Relaxed point defects in ScFe4Al8 (I4/mmm)

Each is one defect in a periodic cell, named by the atoms that it adds and removes. Nearby atoms may have rearranged, and its site needn't be the most stable one. Unless it was free, the lattice is the bulk crystal's, which may come from another functional.

One interstitial H atom (Al8Fe4HSc, net moment 6.5 μB), relaxed in r2SCAN with the lattice free:
14
Lattice="0 0 4.9631 4.3344 -4.3344 -7.4447 4.3176 4.3176 7.4447" pbc="T T T"
Al 4.344 -2.517 0.002
Al 2.99 -0.097 0.002
Al 5.728 -0.067 0.002
Al 4.317 -1.423 2.484
Al 1.897 -0.07 2.484
Al 6.783 -0.071 2.484
Al 4.346 1.315 2.484
Fe 2.187 2.107 3.704
Fe 6.507 2.094 3.724
H 1.43 1.351 4.965
Al 4.343 2.37 4.965
Fe 2.187 2.107 6.226
Fe 6.507 2.094 6.206
Sc 4.285 4.205 7.447
